Relaxed structures from a DFT study of CH3C(C)N adsorbed on Co(0001)

They can include metastable forms and reference structures, such as a clean host or a free molecule. Learned potentials proposed many of the starting structures, and made any amorphous part.

A slab (C3Co64H3N, net moment 102.4 μB), relaxed in rev-vdW-DF2 with the first 32 atoms held:
71
Lattice="9.913 0 0 -4.9565 8.5849 0 0 0 22.5" pbc="T T F"
Co 0 1.431 6
Co 2.478 1.431 6
Co 4.957 1.431 6
Co 7.435 1.431 6
Co -1.239 3.577 6
Co 1.239 3.577 6
Co 3.717 3.577 6
Co 6.196 3.577 6
Co -2.478 5.723 6
Co 0 5.723 6
Co 2.478 5.723 6
Co 4.957 5.723 6
Co -3.717 7.87 6
Co -1.239 7.87 6
Co 1.239 7.87 6
Co 3.717 7.87 6
Co 1.239 0.715 8.001
Co 3.717 0.715 8.001
Co 6.196 0.715 8.001
Co 8.674 0.715 8.001
Co 0 2.862 8.001
Co 2.478 2.862 8.001
Co 4.957 2.862 8.001
Co 7.435 2.862 8.001
Co -1.239 5.008 8.001
Co 1.239 5.008 8.001
Co 3.717 5.008 8.001
Co 6.196 5.008 8.001
Co -2.478 7.154 8.001
Co 0 7.154 8.001
Co 2.478 7.154 8.001
Co 4.957 7.154 8.001
Co 0.018 1.42 10.05
Co 2.48 1.421 10.033
Co 7.443 1.426 10.034
Co -1.243 3.572 10.034
Co 1.222 3.583 10.003
Co 3.733 3.582 10.03
Co 6.196 3.577 10.04
Co -2.478 5.721 10.039
Co 0.002 5.727 10.03
Co -3.709 7.872 10.046
Co -1.244 7.858 10.023
Co 1.244 7.864 10.033
Co 3.725 7.866 10.041
Co 4.956 1.434 10.056
Co 2.498 5.712 10.055
Co 4.952 5.715 10.059
Co 2.42 2.919 11.936
Co 3.766 0.669 12.02
Co 6.213 0.707 11.97
Co 8.696 0.713 11.981
Co 5.006 2.83 12.045
Co 7.432 2.849 11.975
Co -0.032 2.869 11.958
Co -1.234 5.004 11.974
Co 1.203 5.039 11.957
Co 6.228 5.019 11.977
Co -2.473 7.134 11.981
Co 2.491 7.147 11.98
Co 0.007 7.16 11.973
Co 4.965 7.16 11.98
Co 1.24 0.698 12.103
Co 3.726 5.039 12.114
C 2.568 1.472 13.199
N 3.735 3.489 13.256
C 2.809 2.704 13.917
C 2.099 3.177 15.143
H 1.953 4.266 15.114
H 1.128 2.674 15.243
H 2.709 2.936 16.03

A slab (C3Co64H3N, net moment 102.2 μB), relaxed in rev-vdW-DF2 with the first 32 atoms held:
71
Lattice="9.913 0 0 -4.9565 8.5849 0 0 0 22.5" pbc="T T F"
Co 0 1.431 6
Co 2.478 1.431 6
Co 4.957 1.431 6
Co 7.435 1.431 6
Co -1.239 3.577 6
Co 1.239 3.577 6
Co 3.717 3.577 6
Co 6.196 3.577 6
Co -2.478 5.723 6
Co 0 5.723 6
Co 2.478 5.723 6
Co 4.957 5.723 6
Co -3.717 7.87 6
Co -1.239 7.87 6
Co 1.239 7.87 6
Co 3.717 7.87 6
Co 1.239 0.715 8.001
Co 3.717 0.715 8.001
Co 6.196 0.715 8.001
Co 8.674 0.715 8.001
Co 0 2.862 8.001
Co 2.478 2.862 8.001
Co 4.957 2.862 8.001
Co 7.435 2.862 8.001
Co -1.239 5.008 8.001
Co 1.239 5.008 8.001
Co 3.717 5.008 8.001
Co 6.196 5.008 8.001
Co -2.478 7.154 8.001
Co 0 7.154 8.001
Co 2.478 7.154 8.001
Co 4.957 7.154 8.001
Co 0.002 1.427 10.027
Co 2.486 1.43 10.03
Co 4.971 1.421 10.01
Co 7.435 1.427 10.019
Co 1.246 3.579 10.029
Co 3.723 3.586 10.048
Co 6.203 3.562 10.042
Co -2.446 5.721 10.021
Co 0.004 5.715 10.049
Co 2.489 5.719 10.04
Co 4.943 5.723 10.032
Co -3.712 7.864 10.018
Co -1.225 7.871 10.033
Co 1.246 7.861 10.04
Co 3.717 7.873 10.035
Co -1.233 3.582 10.058
Co 1.242 0.71 11.963
Co 3.729 0.724 11.969
Co 6.198 0.727 11.961
Co 8.669 0.73 11.967
Co 0.031 2.843 11.963
Co 4.908 2.838 12.029
Co 7.455 2.846 12.041
Co 2.466 2.853 11.973
Co 1.251 5 11.981
Co 6.204 5.114 11.964
Co 0.004 7.148 11.98
Co 2.486 7.145 11.979
Co -2.46 7.202 11.952
Co 4.941 7.191 11.963
Co -1.215 5.001 12.114
Co 3.718 4.987 12.12
C 5.056 4.232 13.244
N 7.387 4.233 13.294
C 6.246 4.651 13.945
H -2.741 6.186 15.123
C 6.303 5.514 15.164
H 5.381 6.102 15.26
H 6.402 4.877 16.058

A slab (C3Co64H3N, net moment 102.3 μB), relaxed in rev-vdW-DF2 with the first 32 atoms held:
71
Lattice="9.913 0 0 -4.9565 8.5849 0 0 0 22.5" pbc="T T F"
Co 0 1.431 6
Co 2.478 1.431 6
Co 4.957 1.431 6
Co 7.435 1.431 6
Co -1.239 3.577 6
Co 1.239 3.577 6
Co 3.717 3.577 6
Co 6.196 3.577 6
Co -2.478 5.723 6
Co 0 5.723 6
Co 2.478 5.723 6
Co 4.957 5.723 6
Co -3.717 7.87 6
Co -1.239 7.87 6
Co 1.239 7.87 6
Co 3.717 7.87 6
Co 1.239 0.715 8.001
Co 3.717 0.715 8.001
Co 6.196 0.715 8.001
Co 8.674 0.715 8.001
Co 0 2.862 8.001
Co 2.478 2.862 8.001
Co 4.957 2.862 8.001
Co 7.435 2.862 8.001
Co -1.239 5.008 8.001
Co 1.239 5.008 8.001
Co 3.717 5.008 8.001
Co 6.196 5.008 8.001
Co -2.478 7.154 8.001
Co 0 7.154 8.001
Co 2.478 7.154 8.001
Co 4.957 7.154 8.001
Co 0.008 1.435 10.032
Co 2.476 1.416 10.034
Co 4.966 1.416 10.031
Co 7.436 1.433 10.032
Co 3.719 3.534 9.987
Co -1.233 3.577 10.037
Co 1.25 3.59 10.043
Co 2.476 5.722 10.037
Co 4.973 5.729 10.032
Co -3.715 7.86 10.045
Co -1.234 7.858 10.038
Co 1.242 7.861 10.038
Co 3.726 7.87 10.039
Co 6.195 3.592 10.057
Co -2.48 5.712 10.061
Co 0.011 5.716 10.051
Co 3.743 4.887 11.92
Co 1.232 0.714 11.975
Co 3.72 0.713 11.973
Co 6.208 0.717 11.976
Co 8.679 0.756 11.958
Co 2.48 2.826 11.96
Co 4.968 2.808 11.961
Co 0.016 2.882 11.973
Co 7.437 2.88 11.974
Co -1.234 5.009 11.98
Co -2.449 7.168 11.977
Co -0.008 7.161 11.983
Co 2.49 7.228 12.021
Co 4.947 7.212 12.043
Co 1.24 5.007 12.102
Co 6.203 5.006 12.122
C 2.549 5.751 13.185
N 4.844 5.769 13.246
C 3.708 6.129 13.948
C 3.76 6.632 15.353
H 4.653 7.252 15.508
H 2.856 7.208 15.586
H 3.811 5.774 16.045
